Relaxed structures: Pm-3m K3OI(110) on P3221 SiO2(10-10)

2 cells of K3OI(110) on 3 of SiO2(10-10), with [001] along [0001]; the film is strained by +2.4% and −1.7% in the plane and +0.2% along its normal. The learned potential PET-MAD placed the film on the substrate, for up to three pairs of terminations. DFT then relaxed up to 6 Å on each side of the interface, with the rest of the substrate held and the rest of the film rigid, and the same atoms of each slab alone.

The interface (10 I, 30 K, 100 O and 45 Si atoms), relaxed in r2SCAN+rVV10:
185
Lattice="0 5.3827 0 -14.622 0 0 0 0 53.76" pbc="T T F"
O -13.638 3.945 6.541
O -8.764 3.945 6.541
O -3.89 3.945 6.541
O -11.87 0.761 6.78
O -6.996 0.761 6.78
O -2.122 0.761 6.78
Si -13.154 5.165 7.331
Si -8.28 5.165 7.331
Si -3.406 5.165 7.331
Si -10.784 1.584 7.548
Si -5.91 1.584 7.548
Si -1.036 1.584 7.548
O -14.216 1.032 7.637
O -9.342 1.032 7.637
O -4.468 1.032 7.637
O -11.064 2.802 8.493
O -6.19 2.802 8.493
O -1.316 2.802 8.493
O -12.652 4.863 8.895
O -7.778 4.863 8.895
O -2.904 4.863 8.895
Si -11.986 3.586 9.59
Si -7.112 3.586 9.59
Si -2.238 3.586 9.59
O -12.996 2.469 10.165
O -8.122 2.469 10.165
O -3.248 2.469 10.165
O -11.05 4.16 10.777
O -6.176 4.16 10.777
O -1.302 4.16 10.777
O -10.09 1.18 11.3
O -5.216 1.18 11.3
O -0.342 1.18 11.3
Si -13.493 1.802 11.545
Si -8.619 1.802 11.545
Si -3.745 1.802 11.545
Si -11.053 0 11.845
Si -6.179 0 11.845
Si -1.305 0 11.845
O -12.53 0.604 12.071
O -7.656 0.604 12.071
O -2.782 0.604 12.071
O -13.515 2.984 12.64
O -8.641 2.984 12.64
O -3.767 2.984 12.64
O -10.51 4.779 13.238
O -5.636 4.779 13.238
O -0.762 4.779 13.238
Si -14.449 3.588 13.806
Si -9.575 3.588 13.806
Si -4.701 3.588 13.806
O -10.51 2.398 14.374
O -5.636 2.398 14.374
O -0.762 2.398 14.374
O -13.515 4.193 14.972
O -8.641 4.193 14.972
O -3.767 4.193 14.972
O -12.53 1.19 15.54
O -7.656 1.19 15.54
O -2.782 1.19 15.54
Si -11.053 1.794 15.766
Si -6.179 1.794 15.766
Si -1.305 1.794 15.766
Si -13.49 0 16.067
Si -8.616 0 16.067
Si -3.742 0 16.067
O -10.093 0.604 16.292
O -5.219 0.604 16.292
O -0.345 0.604 16.292
O -11.078 2.984 16.861
O -6.204 2.984 16.861
O -1.33 2.984 16.861
O -12.947 4.779 17.459
O -8.073 4.779 17.459
O -3.199 4.779 17.459
Si -12.012 3.588 18.027
Si -7.138 3.588 18.027
Si -2.264 3.588 18.027
O -12.947 2.398 18.595
O -8.073 2.398 18.595
O -3.199 2.398 18.595
O -11.078 4.193 19.193
O -6.204 4.193 19.193
O -1.33 4.193 19.193
O -10.093 1.19 19.761
O -5.219 1.19 19.761
O -0.345 1.19 19.761
Si -13.49 1.794 19.987
Si -8.616 1.794 19.987
Si -3.742 1.794 19.987
Si -11.053 0 20.288
Si -6.179 0 20.288
Si -1.305 0 20.288
O -12.53 0.604 20.513
O -7.656 0.604 20.513
O -2.782 0.604 20.513
O -13.515 2.984 21.082
O -8.641 2.984 21.082
O -3.767 2.984 21.082
O -10.501 4.781 21.675
O -5.635 4.78 21.685
O -0.762 4.788 21.68
Si -14.451 3.589 22.245
Si -4.683 3.604 22.248
Si -9.566 3.599 22.26
O -0.813 2.401 22.751
O -10.473 2.434 22.889
O -5.584 2.404 22.859
O -13.548 4.147 23.443
O -3.772 4.228 23.43
O -8.594 4.25 23.384
O -12.506 1.125 23.848
O -2.816 1.236 23.995
O -7.665 1.271 23.972
Si -6.185 1.821 24.227
Si -1.288 1.788 24.156
Si -11.097 1.808 24.254
Si -3.746 0.04 24.524
Si -8.622 0.055 24.473
Si -13.467 5.381 24.505
O -0.35 0.602 24.66
O -10.081 0.626 24.758
O -5.271 0.573 24.776
O -1.389 3.019 25.233
O -11.231 2.922 25.396
O -6.172 2.989 25.352
O -7.948 4.87 25.849
O -3.219 4.765 25.912
O -12.925 4.869 25.918
Si -2.646 3.291 26.19
Si -6.63 4.137 26.365
Si -12.466 3.346 26.483
O -3.341 2.226 27.01
O -5.975 4.38 27.71
O -12.021 3.423 27.979
K -11.695 0.785 28.757
K -4.427 0.888 28.907
K -13.442 3.599 30.258
K -6.292 3.788 30.405
I -2.541 3.75 30.69
O -13.248 0.932 30.776
O -5.982 1.127 30.857
I -9.793 3.755 30.886
K -0.668 1.02 32.251
K -8.007 1.085 32.348
K -11.528 1.046 32.547
K -4.227 1.11 32.579
K -9.688 3.774 34.349
K -2.349 3.774 34.282
O -9.687 1.084 34.44
O -2.358 1.083 34.399
I -13.365 3.764 34.452
I -6.041 3.789 34.46
K -11.521 1.085 36.217
K -7.866 1.088 36.218
K -4.21 1.085 36.217
K -0.555 1.088 36.218
O -13.348 1.088 38.077
O -6.037 1.088 38.077
K -13.361 3.782 38.08
I -9.701 3.778 38.08
K -6.05 3.782 38.08
I -2.39 3.778 38.08
K -11.522 1.088 39.941
K -7.866 1.085 39.941
K -4.211 1.088 39.941
K -0.554 1.085 39.941
O -9.692 1.088 41.801
O -2.381 1.088 41.801
I -13.357 3.778 41.804
K -9.705 3.782 41.804
I -6.045 3.778 41.804
K -2.394 3.782 41.804
K -11.628 1.083 43.517
K -4.317 1.083 43.517
K -8.025 1.088 43.841
K -0.714 1.088 43.841
O -13.309 1.085 45.464
O -5.998 1.085 45.464
K -13.68 3.782 45.511
I -9.956 3.779 45.479
K -6.369 3.782 45.511
I -2.645 3.779 45.479
K -11.543 1.085 47.074
K -4.232 1.085 47.074

The strained slab of Pm-3m K3OI(110) alone (10 I, 30 K and 10 O atoms), relaxed in r2SCAN+rVV10:
50
Lattice="0 5.3827 0 -14.622 0 0 0 0 32" pbc="T T F"
K -8.011 5.074 7.047
K -0.703 5.078 7.046
K -13.189 2.382 8.585
I -9.596 2.38 8.596
K -5.879 2.376 8.589
I -2.285 2.384 8.595
O -13.545 5.069 8.613
O -6.234 5.067 8.616
K -11.499 5.074 10.233
K -4.187 5.078 10.234
K -7.874 5.056 10.587
K -0.562 5.06 10.586
I -13.447 2.369 12.29
K -9.837 2.369 12.287
I -6.138 2.365 12.292
K -2.526 2.373 12.286
O -9.842 5.06 12.271
O -2.53 5.063 12.271
K -11.669 5.056 14.134
K -8.014 5.054 14.134
K -4.358 5.056 14.134
K -0.704 5.054 14.134
K -13.486 2.367 15.997
I -9.835 2.364 15.997
K -6.175 2.367 15.997
I -2.524 2.364 15.997
O -13.499 5.057 15.994
O -6.188 5.057 15.994
K -11.67 5.054 17.858
K -8.014 5.056 17.858
K -4.359 5.054 17.858
K -0.703 5.056 17.858
I -13.49 2.364 19.721
K -9.83 2.367 19.721
I -6.179 2.364 19.721
K -2.519 2.367 19.721
O -9.844 5.057 19.718
O -2.533 5.057 19.718
K -7.908 5.052 21.434
K -0.597 5.052 21.434
K -11.511 5.057 21.758
K -4.2 5.057 21.758
K -13.167 2.367 23.428
I -9.58 2.364 23.396
K -5.856 2.367 23.428
I -2.269 2.364 23.396
O -13.537 5.053 23.381
O -6.226 5.053 23.381
K -7.993 5.053 24.991
K -0.682 5.053 24.991

The interface (10 I, 30 K, 100 O and 45 Si atoms), relaxed in r2SCAN+rVV10:
185
Lattice="0 5.3827 0 -14.622 0 0 0 0 56" pbc="T T F"
O -10.149 4.505 7.428
O -5.275 4.505 7.428
O -0.401 4.505 7.428
Si -9.779 3.753 8.679
Si -4.905 3.753 8.679
Si -0.031 3.753 8.679
O -10.487 2.419 9.222
O -5.613 2.419 9.222
O -0.739 2.419 9.222
O -13.547 4.196 9.775
O -8.673 4.196 9.775
O -3.799 4.196 9.775
O -12.494 1.178 10.366
O -7.62 1.178 10.366
O -2.746 1.178 10.366
Si -11.027 1.794 10.611
Si -6.153 1.794 10.611
Si -1.279 1.794 10.611
Si -13.462 5.38 10.887
Si -8.588 5.38 10.887
Si -3.714 5.38 10.887
O -10.067 0.599 11.118
O -5.193 0.599 11.118
O -0.319 0.599 11.118
O -11.06 2.972 11.713
O -6.186 2.972 11.713
O -1.312 2.972 11.713
O -12.926 4.76 12.27
O -8.052 4.76 12.27
O -3.178 4.76 12.27
Si -12.003 3.579 12.874
Si -7.129 3.579 12.874
Si -2.255 3.579 12.874
O -12.946 2.396 13.438
O -8.072 2.396 13.438
O -3.198 2.396 13.438
O -11.078 4.193 14.039
O -6.204 4.193 14.039
O -1.33 4.193 14.039
O -10.093 1.19 14.607
O -5.219 1.19 14.607
O -0.345 1.19 14.607
Si -13.49 1.794 14.833
Si -8.616 1.794 14.833
Si -3.742 1.794 14.833
Si -11.053 0 15.133
Si -6.179 0 15.133
Si -1.305 0 15.133
O -12.53 0.604 15.359
O -7.656 0.604 15.359
O -2.782 0.604 15.359
O -13.515 2.984 15.927
O -8.641 2.984 15.927
O -3.767 2.984 15.927
O -10.51 4.779 16.525
O -5.636 4.779 16.525
O -0.762 4.779 16.525
Si -14.449 3.588 17.093
Si -9.575 3.588 17.093
Si -4.701 3.588 17.093
O -10.51 2.398 17.662
O -5.636 2.398 17.662
O -0.762 2.398 17.662
O -13.515 4.193 18.26
O -8.641 4.193 18.26
O -3.767 4.193 18.26
O -12.53 1.19 18.828
O -7.656 1.19 18.828
O -2.782 1.19 18.828
Si -11.053 1.794 19.054
Si -6.179 1.794 19.054
Si -1.305 1.794 19.054
Si -13.49 0 19.354
Si -8.616 0 19.354
Si -3.742 0 19.354
O -10.093 0.604 19.58
O -5.219 0.604 19.58
O -0.345 0.604 19.58
O -11.078 2.984 20.148
O -6.204 2.984 20.148
O -1.33 2.984 20.148
O -12.947 4.779 20.746
O -8.073 4.779 20.746
O -3.199 4.779 20.746
Si -12.012 3.588 21.314
Si -7.138 3.588 21.314
Si -2.264 3.588 21.314
O -12.947 2.398 21.883
O -8.073 2.398 21.883
O -3.199 2.398 21.883
O -11.078 4.193 22.481
O -6.204 4.193 22.481
O -1.33 4.193 22.481
O -10.093 1.19 23.049
O -5.219 1.19 23.049
O -0.345 1.19 23.049
Si -13.49 1.794 23.275
Si -8.616 1.794 23.275
Si -3.742 1.794 23.275
Si -11.084 5.377 23.548
Si -6.151 5.381 23.583
Si -1.286 5.351 23.607
O -12.528 0.611 23.802
O -7.661 0.607 23.829
O -2.761 0.608 23.785
O -13.504 2.986 24.312
O -3.831 2.981 24.379
O -8.555 3.055 24.378
O -10.607 4.655 24.915
O -0.784 4.635 24.98
O -5.563 4.856 24.964
Si -9.37 3.858 25.523
Si -14.321 3.569 25.574
Si -4.472 3.822 25.623
O -13.124 4.42 26.238
O -3.331 4.63 26.433
O -0.184 2.335 26.501
O -9.797 2.489 26.451
O -5.424 3.01 26.623
O -8.855 4.986 26.61
Si -3.225 0.8 27.039
Si -8.715 1.098 27.262
O -7.192 1.385 27.317
O -11.806 1.039 27.363
Si -12.671 5.036 27.624
Si -10.922 2.306 27.796
Si -5.758 2.104 27.925
O -4.598 0.94 27.987
O -1.847 0.858 27.959
Si -0.383 1.626 28.02
O -11.599 3.745 28.143
O -13.987 0.259 28.314
O -9.653 1.514 28.548
O -0.101 2.638 29.163
O -6.13 2.727 29.298
K -6.818 5.113 30.019
K -0.985 4.77 30.356
K -13.475 2.293 31.506
K -5.943 2.423 31.935
I -9.746 2.395 32.109
O -13.678 4.994 32.121
I -2.424 2.276 32.378
O -6.164 5.114 32.369
K -11.596 5.049 33.588
K -4.205 5.026 33.863
K -8.093 5.089 33.876
K -0.657 5.011 34.006
K -9.881 2.368 35.659
K -2.527 2.34 35.808
O -9.883 5.059 35.803
I -13.488 2.346 35.886
I -6.184 2.364 35.895
O -2.515 5.03 35.887
K -11.667 5.048 37.638
K -8.012 5.045 37.638
K -4.356 5.048 37.638
K -0.701 5.045 37.638
K -13.484 2.358 39.501
I -9.832 2.355 39.501
K -6.173 2.358 39.501
I -2.521 2.355 39.501
O -13.497 5.048 39.498
O -6.186 5.048 39.498
K -11.668 5.045 41.362
K -8.011 5.048 41.362
K -4.357 5.045 41.362
K -0.7 5.048 41.362
I -13.488 2.355 43.225
K -9.828 2.358 43.225
I -6.177 2.355 43.225
K -2.517 2.358 43.225
O -9.841 5.048 43.222
O -2.53 5.048 43.222
K -7.906 5.043 44.937
K -0.595 5.043 44.937
K -11.508 5.048 45.262
K -4.197 5.048 45.262
K -13.165 2.358 46.931
I -9.577 2.356 46.9
K -5.854 2.358 46.931
I -2.266 2.356 46.9
O -13.535 5.045 46.885
O -6.224 5.045 46.885
K -7.99 5.045 48.495
K -0.679 5.045 48.495
